Relaxed structures from a DFT study of interstitial Cr in SiC (P63mc)

They can include metastable forms and reference structures, such as a clean host or a free molecule. Learned potentials proposed many of the starting structures, and made any amorphous part.

A periodic cell (C92CrSi92, charge +3, atomic moments summing to 2.4 μB), relaxed in r2SCAN:
185
Lattice="1.5389 7.9964 10.0772 10.7724 7.9964 0 -9.2335 10.6619 0" pbc="T T T"
Si -1.544 7.992 0.002
Si 1.536 7.992 0.006
Si 4.617 7.992 0.001
Si -3.076 10.656 0
Si -0.004 10.653 0.005
Si 3.072 10.653 0.004
C 9.137 10.718 1.84
C -4.52 13.383 1.839
C 3.077 15.88 1.841
C 1.538 2.641 1.925
C -0.001 5.326 1.89
C 3.078 5.326 1.89
C -4.626 8 1.889
C -1.543 7.993 1.889
C 1.538 7.992 1.892
C 4.617 7.995 1.889
C 7.701 8.002 1.889
C -6.178 10.674 1.925
C -3.083 10.662 1.89
C -0.004 10.655 1.891
C 3.071 10.655 1.89
C 6.137 10.66 1.885
C -1.52 13.331 1.885
C 1.538 13.307 1.886
C 4.618 13.307 1.885
C 7.678 13.339 1.883
C -3.063 16.007 1.883
C 0.007 15.996 1.889
C 1.559 18.669 1.925
Si 10.591 9.878 2.407
Si -5.975 12.543 2.406
Si 3.076 17.559 2.41
Si -1.561 4.486 2.517
Si 1.538 4.467 2.538
Si -3.081 7.112 2.52
Si -0.001 7.112 2.521
Si 3.077 7.112 2.52
Si 6.156 7.115 2.52
Si -4.598 9.761 2.539
Si -1.536 9.766 2.521
Si 1.535 9.768 2.523
Si 4.605 9.77 2.522
Si 7.647 9.771 2.519
Si -3.03 12.434 2.517
Si 0.005 12.426 2.522
Si 3.077 12.426 2.525
Si 6.152 12.431 2.522
Si -4.595 15.148 2.516
Si -1.536 15.105 2.521
Si 1.513 15.061 2.522
Si 4.641 15.061 2.521
Si -0.022 17.759 2.54
Cr 3.077 19.544 3.386
C 1.539 4.467 4.421
C 0 7.113 4.414
C 3.078 7.112 4.414
C -4.596 9.758 4.421
C -1.534 9.772 4.414
C 1.539 9.773 4.417
C 4.617 9.773 4.417
C 7.693 9.771 4.411
C -6.156 12.438 4.401
C -3.079 12.434 4.407
C -0.001 12.438 4.416
C 3.076 12.435 4.419
C 6.155 12.439 4.416
C 9.237 12.439 4.408
C -4.62 15.105 4.407
C -1.544 15.101 4.412
C 1.535 15.103 4.413
C 4.618 15.104 4.412
C 7.699 15.101 4.412
C -3.086 17.769 4.413
C -0.025 17.756 4.424
C 3.075 17.767 4.403
C 1.537 20.434 4.401
Si -0.01 5.351 5.046
Si -1.537 7.998 5.041
Si 1.539 8 5.039
Si 4.612 8.001 5.039
Si -3.057 10.659 5.045
Si 0.004 10.66 5.041
Si 3.077 10.658 5.04
Si 6.147 10.666 5.042
Si 9.201 10.68 5.045
Si -4.585 13.344 5.044
Si -1.535 13.328 5.04
Si 1.539 13.316 5.044
Si 4.614 13.317 5.043
Si 7.689 13.329 5.04
Si -6.146 16.012 5.046
Si -3.075 15.996 5.042
Si -0.012 15.973 5.049
Si 3.077 15.953 5.05
Si 6.167 15.972 5.048
Si -1.564 18.658 5.048
Si 1.456 18.61 5.108
Si 4.696 18.609 5.107
Si 3.076 21.415 5.104
C 1.541 8.001 6.929
C -3.08 10.659 6.925
C 0 10.664 6.932
C 3.079 10.664 6.931
C 6.159 10.662 6.931
C -4.623 13.321 6.918
C -1.544 13.327 6.923
C 1.537 13.328 6.93
C 4.618 13.327 6.929
C 7.701 13.33 6.923
C 10.775 13.331 6.929
C -6.155 15.994 6.931
C -3.084 15.993 6.927
C -0.006 15.989 6.93
C 3.075 15.995 6.925
C 6.157 15.988 6.93
C 9.237 15.994 6.928
C -4.618 18.661 6.929
C -1.543 18.657 6.931
C 1.533 18.654 6.948
C 4.614 18.653 6.947
C 0.009 21.32 6.92
C 3.076 21.322 6.944
Si 3.078 8.889 7.548
Si -1.544 11.553 7.549
Si 7.698 11.558 7.546
Si 0.001 8.886 7.554
Si 1.54 11.551 7.554
Si 4.617 11.551 7.553
Si -3.077 14.218 7.555
Si -0.005 14.21 7.56
Si 3.078 14.208 7.56
Si 6.16 14.211 7.56
Si 9.235 14.221 7.558
Si -7.695 16.89 7.555
Si -4.615 16.887 7.556
Si -1.545 16.878 7.562
Si 1.531 16.864 7.572
Si 4.621 16.863 7.572
Si 7.699 16.877 7.56
Si -3.082 19.546 7.556
Si -0.016 19.549 7.57
Si 3.074 19.542 7.572
Si 6.166 19.545 7.567
Si 1.532 22.224 7.567
Si 4.625 22.215 7.558
C -1.558 11.558 9.437
C -3.088 14.215 9.448
C -1.519 22.221 9.434
C 4.616 22.193 9.439
C 3.079 8.889 9.453
C 1.54 11.551 9.46
C 4.619 11.55 9.458
C -0.004 14.213 9.453
C 3.078 14.214 9.453
C 6.159 14.212 9.453
C 9.24 14.221 9.452
C -4.62 16.884 9.459
C -1.543 16.879 9.455
C 1.536 16.875 9.457
C 4.614 16.874 9.457
C 7.694 16.879 9.453
C 10.775 16.885 9.459
C -3.079 19.547 9.46
C -0.002 19.546 9.456
C 3.072 19.539 9.453
C 6.149 19.54 9.452
C 1.544 22.213 9.453
C 3.081 24.881 9.459
Si -0.026 10.68 10.027
Si -3.05 21.339 10.025
Si 4.616 23.961 10.029
Si 1.546 8.004 10.053
Si 3.079 10.659 10.053
Si -1.547 13.332 10.07
Si 1.537 13.334 10.075
Si 4.618 13.333 10.075
Si 7.702 13.335 10.07
Si -3.078 15.99 10.074
Si 9.232 15.994 10.074
Si -4.624 18.664 10.054
Si 7.686 18.654 10.073
Si 0.008 21.323 10.075
Si 3.075 21.312 10.076
Si 6.156 21.313 10.075
Si 1.538 23.99 10.075

A periodic cell (C48CrSi48, charge +3, net moment 3 μB), relaxed in HSE06:
97
Lattice="0 0 10.0772 9.2335 5.3309 0 0 10.6619 0" pbc="T T T"
C 4.717 2.723 1.837
C 1.537 7.878 1.839
C 7.591 8.054 1.839
C 0.026 0.015 1.931
C 1.537 2.632 1.93
C 3.083 5.307 1.888
C 6.174 5.346 1.887
C 4.591 8.002 1.887
C 9.226 10.637 1.887
C 3.049 10.677 1.93
C 6.138 10.678 1.888
C 7.717 13.335 1.888
Si 3.263 1.884 2.406
Si 9.043 7.214 2.406
Si 1.536 9.556 2.406
Si 7.683 4.435 2.541
Si 1.537 4.453 2.541
Si 4.64 4.475 2.521
Si 3.093 7.068 2.521
Si 6.111 7.111 2.521
Si 4.625 9.766 2.541
Si 7.668 9.806 2.521
Si 6.195 12.442 2.521
Si 9.214 12.399 2.521
Cr 1.537 0.888 3.38
C 0.003 1.774 4.396
C 3.072 1.774 4.398
C 4.609 4.439 4.409
C 7.671 4.429 4.423
C 1.538 4.467 4.424
C 3.078 7.114 4.411
C 6.158 7.103 4.411
C 1.538 9.777 4.396
C 4.638 9.76 4.423
C 7.7 9.77 4.411
C 6.149 12.434 4.409
C 9.231 12.443 4.411
Si 4.64 2.679 5.051
Si 1.538 2.756 5.108
Si 3.085 5.341 5.052
Si 6.141 5.332 5.052
Si 9.153 5.284 5.108
Si 1.537 7.968 5.051
Si 4.621 7.983 5.052
Si 7.669 8.009 5.05
Si 3.157 10.615 5.107
Si 6.169 10.663 5.052
Si 9.224 10.671 5.052
Si 7.688 13.314 5.052
C 1.538 2.666 6.949
C 4.612 2.662 6.927
C 3.081 5.329 6.929
C 6.154 5.333 6.929
C 9.232 5.329 6.949
C 1.538 8 6.927
C 4.614 7.993 6.93
C 7.698 7.993 6.927
C 3.079 10.66 6.949
C 6.156 10.665 6.929
C 9.229 10.66 6.93
C 7.696 13.324 6.929
Si 6.147 8.889 7.55
Si 1.539 0.888 7.562
Si 3.086 3.562 7.568
Si 6.164 3.558 7.55
Si 1.539 6.209 7.55
Si 4.617 6.219 7.566
Si 7.684 6.221 7.568
Si 3.081 8.873 7.568
Si 9.226 8.892 7.568
Si 7.695 11.55 7.566
Si 4.628 11.552 7.568
Si 9.23 14.204 7.568
C 6.173 3.564 9.437
C 1.54 6.2 9.437
C 6.14 8.895 9.437
C 1.54 0.888 9.454
C 0 3.549 9.464
C 3.08 3.549 9.463
C 4.617 6.219 9.459
C 7.699 6.223 9.463
C 0.006 8.886 9.463
C 3.074 8.886 9.464
C 4.614 11.554 9.463
C 7.695 11.55 9.459
Si 4.644 2.681 10.026
Si 1.539 7.964 10.027
Si 7.666 8.012 10.027
Si 0.008 0.004 10.059
Si 1.539 2.656 10.059
Si 3.08 5.328 10.071
Si 6.156 5.333 10.071
Si 4.613 7.995 10.071
Si 3.07 10.666 10.059
Si 6.155 10.665 10.071
Si 9.231 10.659 10.071
Si 7.697 13.326 10.071

A periodic cell (C48CrSi48, charge +2, net moment 2 μB), relaxed in HSE06:
97
Lattice="0 0 10.0772 9.2335 5.3309 0 0 10.6619 0" pbc="T T T"
C 4.699 2.713 1.844
C 1.534 7.883 1.844
C 7.593 8.049 1.844
C 0.026 0.016 1.93
C 1.526 2.654 1.916
C 3.082 5.308 1.888
C 6.17 5.341 1.888
C 4.595 7.995 1.888
C 9.222 10.643 1.888
C 3.064 10.656 1.915
C 6.139 10.677 1.887
C 7.712 13.335 1.888
Si 9.056 7.231 2.44
Si 1.558 9.56 2.441
Si 3.239 12.53 2.43
Si 7.691 4.441 2.538
Si 1.532 4.451 2.536
Si 4.636 4.467 2.522
Si 3.09 7.068 2.522
Si 6.113 7.107 2.522
Si 4.622 9.763 2.536
Si 7.666 9.804 2.522
Si 6.187 12.443 2.522
Si 9.212 12.403 2.522
Cr 1.554 0.896 3.306
C 3.081 1.778 4.419
C 4.614 4.439 4.412
C 7.681 4.434 4.421
C 1.539 4.463 4.421
C 3.077 7.108 4.412
C 6.155 7.105 4.412
C 9.219 7.118 4.415
C 1.541 9.756 4.415
C 4.635 9.762 4.421
C 7.694 9.773 4.412
C 6.151 12.438 4.412
C 9.231 12.44 4.412
Si 4.631 2.673 5.049
Si 3.085 5.337 5.048
Si 6.149 5.332 5.048
Si 1.538 7.976 5.049
Si 4.618 7.985 5.048
Si 7.677 8.005 5.049
Si 6.165 10.665 5.048
Si 9.225 10.668 5.048
Si 7.692 13.32 5.048
Si 1.532 2.736 5.091
Si 9.184 5.302 5.079
Si 3.138 10.62 5.092
C 0 -0.001 6.94
C 1.537 2.667 6.946
C 4.615 2.664 6.929
C 3.081 5.328 6.928
C 6.156 5.333 6.929
C 1.538 7.996 6.93
C 4.613 7.993 6.929
C 7.694 7.995 6.93
C 3.079 10.659 6.946
C 6.156 10.665 6.928
C 9.229 10.66 6.929
C 7.697 13.326 6.929
Si 1.538 0.887 7.562
Si 3.084 3.559 7.565
Si 6.164 3.558 7.551
Si 1.539 6.209 7.551
Si 4.618 6.218 7.563
Si 7.69 6.22 7.565
Si 3.08 8.874 7.566
Si 6.147 8.889 7.551
Si 9.226 8.89 7.566
Si 4.625 11.552 7.565
Si 7.695 11.551 7.563
Si 9.232 14.211 7.565
C 6.171 3.562 9.44
C 1.539 6.201 9.439
C 6.14 8.894 9.439
C 1.542 0.89 9.456
C 3.079 3.551 9.46
C 4.618 6.218 9.457
C 7.7 6.222 9.463
C 0.005 8.888 9.463
C 3.074 8.884 9.461
C 9.231 8.881 9.461
C 4.615 11.553 9.459
C 7.695 11.551 9.457
Si 4.639 2.678 10.034
Si 1.538 7.968 10.034
Si 7.669 8.009 10.034
Si 0.011 0.006 10.075
Si 1.538 2.66 10.068
Si 3.08 5.327 10.072
Si 6.158 5.333 10.073
Si 4.612 7.994 10.073
Si 3.073 10.663 10.067
Si 6.154 10.665 10.072
Si 9.23 10.659 10.073
Si 7.698 13.328 10.073

A periodic cell (C48CrSi48, charge +1, net moment 1 μB), relaxed in HSE06:
97
Lattice="0 0 10.0772 9.2335 5.3309 0 0 10.6619 0" pbc="T T T"
Si 0.005 0.002 0
Si 1.538 2.659 0
Si 3.073 10.664 0
C 1.538 2.668 1.908
C 4.695 2.711 1.851
C 3.083 5.317 1.888
C 6.164 5.341 1.888
C 9.231 5.329 1.907
C 1.537 7.904 1.851
C 4.601 7.996 1.888
C 7.614 8.04 1.852
C 9.226 10.648 1.888
C 3.079 10.659 1.909
C 6.146 10.673 1.888
C 7.708 13.329 1.888
Si 3.228 1.864 2.454
Si 1.536 4.447 2.53
Si 7.688 4.439 2.53
Si 4.633 4.467 2.522
Si 3.088 7.079 2.522
Si 6.122 7.109 2.522
Si 9.08 7.194 2.455
Si 1.537 9.597 2.455
Si 4.619 9.769 2.531
Si 7.674 9.797 2.522
Si 6.185 12.44 2.522
Si 9.218 12.409 2.522
Cr 1.537 0.888 3.286
C 3.102 1.791 4.439
C 4.617 4.442 4.413
C 7.681 4.434 4.418
C 1.538 4.456 4.417
C 3.076 7.105 4.414
C 6.152 7.108 4.413
C 9.205 7.122 4.438
C 1.537 9.742 4.438
C 4.628 9.765 4.417
C 7.691 9.773 4.414
C 6.156 12.439 4.413
C 9.232 12.436 4.414
Si 4.627 2.671 5.05
Si 3.083 5.332 5.043
Si 6.15 5.334 5.043
Si 1.538 7.983 5.049
Si 4.615 7.99 5.043
Si 7.683 8.002 5.048
Si 6.16 10.665 5.043
Si 9.227 10.663 5.043
Si 7.695 13.321 5.043
Si 1.538 2.712 5.07
Si 9.192 5.307 5.07
Si 3.119 10.637 5.07
C 1.538 2.667 6.941
C 4.62 2.667 6.933
C 3.081 5.327 6.927
C 6.156 5.334 6.927
C 9.232 5.329 6.94
C 1.539 7.991 6.932
C 4.612 7.994 6.927
C 7.69 7.998 6.932
C 3.08 10.66 6.941
C 6.154 10.665 6.927
C 9.23 10.658 6.927
C 7.698 13.325 6.927
Si 1.54 0.888 7.561
Si 3.082 3.556 7.563
Si 6.164 3.558 7.553
Si 1.539 6.209 7.552
Si 4.617 6.219 7.56
Si 7.691 6.221 7.563
Si 0.001 8.88 7.563
Si 3.078 8.88 7.563
Si 6.147 8.889 7.552
Si 9.229 8.886 7.563
Si 7.695 11.55 7.56
Si 4.621 11.552 7.563
C 6.17 3.562 9.442
C 1.54 6.203 9.442
C 6.142 8.893 9.442
C 1.54 0.888 9.457
C 3.08 3.551 9.458
C 4.617 6.219 9.455
C 7.697 6.222 9.458
C 0.004 8.885 9.458
C 3.075 8.884 9.458
C 9.232 8.882 9.458
C 4.616 11.553 9.458
C 7.695 11.55 9.455
Si 4.636 2.676 10.042
Si 1.538 7.973 10.043
Si 7.674 8.007 10.043
Si 3.08 5.327 10.075
Si 6.157 5.334 10.074
Si 4.612 7.995 10.075
Si 6.153 10.665 10.075
Si 9.23 10.658 10.075
Si 7.698 13.326 10.074

A periodic cell (C48CrSi48), relaxed in HSE06:
97
Lattice="0 0 10.0772 9.2335 5.3309 0 0 10.6619 0" pbc="T T T"
Si 0.009 0.005 0.03
Si 1.539 2.655 0.031
Si 3.08 5.324 0.011
Si 6.161 5.336 0.01
Si 4.61 7.997 0.011
Si 3.07 10.666 0.031
Si 6.151 10.666 0.011
Si 9.231 10.655 0.011
Si 7.702 13.328 0.01
C 0.001 0 1.935
C 1.538 2.664 1.937
C 4.691 2.708 1.857
C 3.083 5.317 1.901
C 6.165 5.342 1.9
C 1.537 7.909 1.857
C 4.602 7.996 1.9
C 7.618 8.037 1.857
C 9.226 10.648 1.9
C 3.077 10.661 1.937
C 6.147 10.673 1.9
C 7.709 13.329 1.9
Si 3.228 1.863 2.512
Si 1.537 4.44 2.547
Si 7.695 4.443 2.545
Si 4.634 4.463 2.534
Si 3.084 7.08 2.534
Si 6.126 7.112 2.534
Si 9.082 7.194 2.506
Si 1.538 9.598 2.507
Si 4.614 9.772 2.547
Si 7.674 9.792 2.534
Si 6.182 12.443 2.534
Si 9.223 12.41 2.534
Cr 1.537 0.888 3.345
C 3.152 1.819 4.445
C 1.54 4.449 4.431
C 4.628 4.448 4.427
C 7.69 4.439 4.431
C 0.002 7.095 4.426
C 3.077 7.095 4.427
C 6.145 7.115 4.426
C 9.161 7.151 4.442
C 1.541 9.688 4.442
C 4.623 9.77 4.431
C 7.683 9.779 4.427
C 6.167 12.446 4.427
Si 1.541 2.678 5.053
Si 4.637 2.676 5.063
Si 3.086 5.324 5.051
Si 6.16 5.34 5.051
Si 9.225 5.326 5.052
Si 1.54 7.975 5.06
Si 4.608 7.994 5.051
Si 7.677 8.007 5.059
Si 3.09 10.656 5.053
Si 6.154 10.671 5.051
Si 9.228 10.654 5.051
Si 7.705 13.325 5.051
C 1.54 2.66 6.939
C 3.083 5.324 6.939
C 6.161 5.337 6.938
C 1.54 7.982 6.949
C 4.61 7.995 6.938
C 7.683 8.004 6.949
C 0.007 10.665 6.938
C 3.074 10.664 6.939
C 6.153 10.668 6.939
C 9.23 10.655 6.939
C 7.703 13.327 6.939
C 4.63 13.334 6.951
Si -0.001 3.55 7.569
Si 3.082 3.55 7.569
Si 1.541 6.204 7.566
Si 4.619 6.219 7.57
Si 7.699 6.223 7.568
Si 0.006 8.885 7.568
Si 3.075 8.884 7.569
Si 6.144 8.892 7.565
Si 1.541 11.551 7.569
Si 4.616 11.554 7.57
Si 7.696 11.55 7.57
Si 6.17 14.223 7.566
C 0.002 3.548 9.468
C 3.078 3.549 9.469
C 6.173 3.563 9.455
C 1.54 6.2 9.454
C 4.618 6.219 9.466
C 7.701 6.221 9.467
C 0.005 8.888 9.467
C 3.075 8.888 9.468
C 6.14 8.895 9.454
C 1.541 11.55 9.472
C 4.613 11.552 9.469
C 7.696 11.55 9.466
Si 4.635 2.676 10.057
Si 1.539 7.974 10.056
Si 7.676 8.006 10.056

A periodic cell (C48CrSi48, charge -1, net moment 3 μB), relaxed in HSE06:
97
Lattice="0 0 10.0772 9.2335 5.3309 0 0 10.6619 0" pbc="T T T"
Si 6.173 5.343 0.006
Si 1.549 8.009 0.014
Si 4.635 8.005 0.005
Si 7.706 8.004 0.006
Si 0.012 10.659 0.007
Si 3.087 10.659 0.009
Si 6.159 10.674 0.01
Si 4.636 13.328 0.016
Si 7.697 13.337 0.011
C 1.552 2.663 1.882
C 0.005 5.341 1.881
C 3.1 5.342 1.881
C 6.176 5.34 1.892
C 1.55 8.01 1.895
C 4.635 8.006 1.891
C 7.704 8.001 1.891
C 0.011 10.662 1.893
C 3.093 10.662 1.896
C 6.161 10.668 1.895
C 4.638 13.327 1.895
C 7.704 13.339 1.898
Si 0.008 1.778 2.515
Si 1.55 4.448 2.498
Si 4.639 4.445 2.511
Si 0.01 7.117 2.521
Si 3.092 7.123 2.51
Si 6.169 7.114 2.531
Si 1.551 9.781 2.533
Si 4.629 9.778 2.533
Si 7.702 9.778 2.518
Si 3.095 12.44 2.519
Si 6.172 12.441 2.534
Si 7.708 15.111 2.533
C 1.59 4.45 4.329
C 4.682 4.44 4.396
C 0.002 7.142 4.408
C 6.18 7.119 4.424
C 9.229 7.085 4.4
C 3.11 7.154 4.395
C 1.554 9.775 4.425
C 4.633 9.78 4.423
C 7.675 9.776 4.403
C 3.117 12.415 4.405
C 6.169 12.445 4.425
C 7.713 15.11 4.423
Si 1.551 2.558 5.011
Si 4.629 2.673 5.05
Si 3.204 5.395 4.967
Si 9.144 10.719 5.038
Si 6.192 5.344 5.051
Si 1.553 7.991 5.051
Si 4.648 8.014 5.05
Si 7.73 8.014 5.054
Si 0.016 10.653 5.054
Si 3.095 10.652 5.055
Si 6.159 10.675 5.056
Si 7.699 13.341 5.057
Cr 1.576 4.461 6.276
C 6.178 5.345 6.937
C 3.18 5.381 6.929
C 1.549 8.03 6.934
C 4.638 8.011 6.936
C 7.69 7.994 6.936
C 0.004 10.649 6.938
C 3.087 10.646 6.939
C 6.143 10.672 6.939
C 4.656 13.316 6.933
C 7.686 13.348 6.94
C 1.566 2.55 6.969
C 9.128 10.748 6.983
Si 3.145 3.489 7.629
Si 6.169 3.575 7.563
Si 4.651 6.24 7.567
Si 7.717 6.223 7.564
Si 1.503 6.296 7.623
Si 3.1 8.885 7.563
Si 6.17 8.903 7.565
Si 9.205 8.882 7.59
Si 1.546 11.521 7.573
Si 4.613 11.545 7.563
Si 7.667 11.576 7.577
Si 9.23 14.215 7.563
C 0.008 3.559 9.473
C 3.099 3.555 9.492
C 6.163 3.568 9.461
C 1.55 6.234 9.489
C 4.647 6.236 9.461
C 7.714 6.226 9.461
C 0.007 8.884 9.461
C 3.093 8.884 9.461
C 6.17 8.898 9.462
C 1.551 11.53 9.468
C 4.619 11.556 9.461
C 7.678 11.573 9.472
Si 1.547 2.656 10.072
Si 3.102 5.345 10.073
Si 9.227 10.676 10.071

A periodic cell (C48CrSi48, charge -2, net moment 2 μB), relaxed in HSE06:
97
Lattice="0 0 10.0772 9.2335 5.3309 0 0 10.6619 0" pbc="T T T"
C 9.222 5.341 1.846
C 1.534 7.991 1.846
C 3.083 10.672 1.848
C 1.535 2.673 1.866
C 4.618 2.679 1.871
C 3.078 5.328 1.873
C 6.145 5.341 1.872
C 4.616 8 1.866
C 7.687 8.007 1.871
C 6.16 10.671 1.871
C 9.226 10.658 1.871
C 7.687 13.331 1.868
Si 3.077 1.784 2.493
Si 1.534 4.446 2.507
Si 4.615 4.449 2.515
Si 7.689 4.45 2.494
Si 3.072 7.111 2.496
Si 6.15 7.116 2.51
Si 9.227 7.112 2.497
Si 1.536 9.778 2.476
Si 4.616 9.78 2.493
Si 7.689 9.778 2.513
Si 6.152 12.447 2.511
Si 9.229 12.441 2.493
C 1.565 9.799 4.289
C 3.1 1.824 4.377
C 1.535 4.439 4.397
C 7.654 4.45 4.378
C 4.614 4.453 4.403
C 3.089 7.083 4.381
C 6.143 7.119 4.401
C 9.212 7.144 4.382
C 4.659 9.783 4.377
C 7.694 9.779 4.401
C 9.213 12.411 4.377
C 6.165 12.453 4.401
Si 1.537 2.651 5.028
Si 4.634 2.686 5.033
Si 0 5.32 5.035
Si 3.073 5.322 5.035
Si 6.141 5.348 5.036
Si 9.129 5.39 5.026
Si 1.53 7.889 5.026
Si 4.595 8.014 5.026
Si 7.677 8.009 5.033
Si 3.182 10.731 5.003
Si 6.174 10.678 5.032
Si 7.718 13.348 5.031
Cr 1.532 9.778 6.201
C 1.534 2.689 6.905
C 4.636 2.685 6.916
C 3.073 5.306 6.917
C 6.125 5.351 6.919
C 4.627 7.993 6.902
C 7.662 8.016 6.915
C 9.228 10.639 6.917
C 3.193 10.738 6.946
C 6.175 10.68 6.915
C 7.668 13.319 6.912
C 9.109 5.407 6.972
C 1.537 7.863 6.974
Si 3.087 3.542 7.534
Si 6.157 3.58 7.539
Si 4.589 6.223 7.536
Si 6.143 8.91 7.534
Si 9.214 8.872 7.534
Si 7.71 11.548 7.539
Si 4.64 11.571 7.549
Si 9.191 14.199 7.548
Si 1.535 0.932 7.555
Si 1.535 6.191 7.55
Si 7.662 6.242 7.55
Si 3.105 8.868 7.554
C 1.537 0.897 9.444
C 3.08 3.549 9.436
C 6.157 3.571 9.439
C 1.534 6.187 9.448
C 4.599 6.226 9.437
C 7.66 6.243 9.449
C 3.076 8.89 9.442
C 6.144 8.901 9.436
C 9.223 8.878 9.435
C 4.64 11.573 9.447
C 7.702 11.554 9.44
C 9.224 14.217 9.44
Si 9.215 5.341 10.031
Si 1.533 7.985 10.031
Si 3.087 10.674 10.036
Si 1.534 2.666 10.056
Si 4.623 2.675 10.061
Si 3.07 5.324 10.062
Si 6.142 5.347 10.062
Si 4.607 8.005 10.055
Si 7.677 8.005 10.06
Si 6.158 10.675 10.06
Si 9.232 10.653 10.061
Si 7.694 13.335 10.057

A periodic cell (C48CrSi48, charge -4), relaxed in HSE06:
97
Lattice="0 0 10.0772 9.2335 5.3309 0 0 10.6619 0" pbc="T T T"
Si 4.57 2.64 0.028
Si 0.006 5.337 0.025
Si 3.067 5.341 0.027
Si 6.152 5.324 0.026
Si 9.212 5.319 0.007
Si 4.624 8.001 0.027
Si 7.739 7.97 0.027
Si 1.538 8.051 0.027
Si 6.157 10.65 0.027
Si 7.684 13.33 0.025
Cr 1.534 0.886 1.26
C 4.636 2.677 1.907
C 6.118 5.317 1.909
C 3.077 5.368 1.91
C 1.537 7.98 1.905
C 4.646 7.979 1.908
C 7.679 8.003 1.903
C 6.187 10.643 1.91
C 9.231 10.697 1.908
C 7.664 13.303 1.909
C 1.548 2.811 1.962
C 9.099 5.253 1.966
C 3.207 10.598 1.964
Si 3.097 1.79 2.538
Si 4.585 4.444 2.525
Si 7.664 4.426 2.525
Si 1.534 4.465 2.522
Si 3.087 7.133 2.522
Si 6.167 7.084 2.522
Si 9.21 7.112 2.534
Si 1.529 9.752 2.535
Si 4.634 9.76 2.522
Si 7.721 9.769 2.522
Si 6.141 12.412 2.524
Si 9.217 12.461 2.522
C 3.083 1.781 4.433
C 4.597 4.442 4.429
C 7.645 4.414 4.429
C 1.536 4.494 4.427
C 3.083 7.123 4.427
C 6.162 7.092 4.428
C 9.225 7.11 4.429
C 4.661 9.746 4.427
C 1.537 9.764 4.43
C 7.71 9.771 4.427
C 6.145 12.423 4.429
C 9.222 12.452 4.428
Si 1.537 2.689 4.998
Si 4.605 2.659 5.048
Si 9.211 5.318 4.998
Si 1.537 8.008 5.048
Si 7.704 7.989 5.048
Si 3.097 10.649 4.998
Si 0.004 5.345 5.052
Si 3.07 5.347 5.051
Si 6.144 5.317 5.053
Si 4.632 7.993 5.052
Si 6.166 10.647 5.051
Si 7.676 13.323 5.053
C 1.535 2.68 6.881
C 4.615 2.666 6.934
C 3.077 5.337 6.94
C 6.146 5.329 6.942
C 9.219 5.322 6.88
C 1.537 7.993 6.935
C 4.62 7.991 6.941
C 7.69 7.996 6.935
C 3.089 10.652 6.88
C 6.16 10.659 6.94
C 9.229 10.667 6.941
C 7.687 13.321 6.942
Si 1.538 0.888 7.532
Si 0.008 3.545 7.567
Si 3.065 3.546 7.567
Si 6.15 3.552 7.584
Si 1.537 6.224 7.584
Si 4.614 6.22 7.585
Si 7.706 6.213 7.567
Si -0.001 8.897 7.567
Si 3.075 8.897 7.567
Si 6.159 8.882 7.584
Si 4.603 11.545 7.567
Si 7.693 11.549 7.585
C 1.547 0.895 9.284
C 3.084 3.583 9.447
C 7.67 6.211 9.445
C 3.098 8.87 9.447
C 9.229 8.91 9.447
C 4.644 11.543 9.447
C 9.213 14.2 9.445
C 6.139 3.546 9.473
C 1.538 6.241 9.472
C 4.615 6.222 9.472
C 6.173 8.875 9.472
C 7.694 11.55 9.472
Si 1.54 2.685 10.076
Si 3.095 10.655 10.076

A periodic cell (C48CrSi48, charge -3, net moment 1 μB), relaxed in HSE06:
97
Lattice="0 0 10.0772 9.2335 5.3309 0 0 10.6619 0" pbc="T T T"
C 9.222 5.342 1.833
C 1.537 7.993 1.831
C 3.09 10.676 1.825
C 1.536 2.674 1.868
C 4.619 2.678 1.874
C 3.075 5.33 1.875
C 6.144 5.337 1.873
C 4.615 8.001 1.87
C 7.685 8.005 1.875
C 6.162 10.668 1.874
C 9.227 10.66 1.872
C 7.689 13.331 1.864
Si 3.075 1.776 2.497
Si 1.532 4.444 2.513
Si 4.611 4.449 2.517
Si 7.695 4.45 2.495
Si 0.001 7.117 2.494
Si 3.065 7.117 2.5
Si 6.146 7.113 2.512
Si 9.229 7.106 2.499
Si 1.541 9.782 2.475
Si 4.608 9.784 2.498
Si 7.692 9.776 2.517
Si 6.154 12.446 2.514
C 1.57 9.796 4.254
C 3.091 1.814 4.38
C 1.531 4.434 4.403
C 7.648 4.446 4.373
C 4.609 4.45 4.405
C 3.07 7.092 4.383
C 6.136 7.118 4.402
C 9.207 7.124 4.382
C 4.644 9.781 4.381
C 7.69 9.776 4.405
C 9.203 12.409 4.372
C 6.163 12.451 4.402
Si 1.531 2.636 5.031
Si 4.626 2.677 5.036
Si 3.065 5.329 5.035
Si 6.141 5.346 5.037
Si 9.154 5.343 5.025
Si 1.497 7.936 5.019
Si 4.581 8.017 5.031
Si 7.678 7.999 5.035
Si 3.128 10.705 4.995
Si 6.162 10.676 5.036
Si 9.232 10.654 5.037
Si 7.724 13.353 5.038
Cr 1.532 9.776 6.244
C 1.536 2.684 6.909
C 4.642 2.693 6.919
C 3.075 5.3 6.917
C 6.124 5.354 6.919
C 4.624 7.997 6.908
C 7.66 8.02 6.917
C 9.229 10.636 6.919
C 6.186 10.682 6.919
C 7.673 13.323 6.918
C 9.11 5.421 6.968
C 1.55 7.857 6.969
C 3.209 10.742 6.952
Si 3.088 3.538 7.535
Si 6.162 3.583 7.538
Si 1.541 6.195 7.542
Si 4.586 6.227 7.532
Si 7.668 6.244 7.543
Si 6.14 8.914 7.534
Si 9.218 8.867 7.533
Si 4.643 11.572 7.537
Si 7.716 11.553 7.538
Si 9.211 14.208 7.532
Si 1.548 0.918 7.559
Si 3.103 8.887 7.565
C 1.542 0.9 9.447
C 3.082 3.548 9.439
C 6.16 3.574 9.44
C 1.535 6.18 9.444
C 4.598 6.227 9.436
C 7.653 6.247 9.445
C 6.146 8.903 9.439
C 9.223 8.876 9.436
C 4.658 11.582 9.44
C 7.707 11.556 9.441
C 9.227 14.22 9.435
C 3.083 8.893 9.45
Si 9.215 5.347 10.021
Si 1.537 7.983 10.02
Si 3.099 10.682 10.022
Si 1.535 2.663 10.059
Si 4.628 2.676 10.062
Si 0.001 5.321 10.062
Si 3.069 5.324 10.063
Si 6.141 5.349 10.062
Si 4.607 8.006 10.06
Si 7.677 8.005 10.063
Si 6.163 10.678 10.063
Si 7.701 13.339 10.054
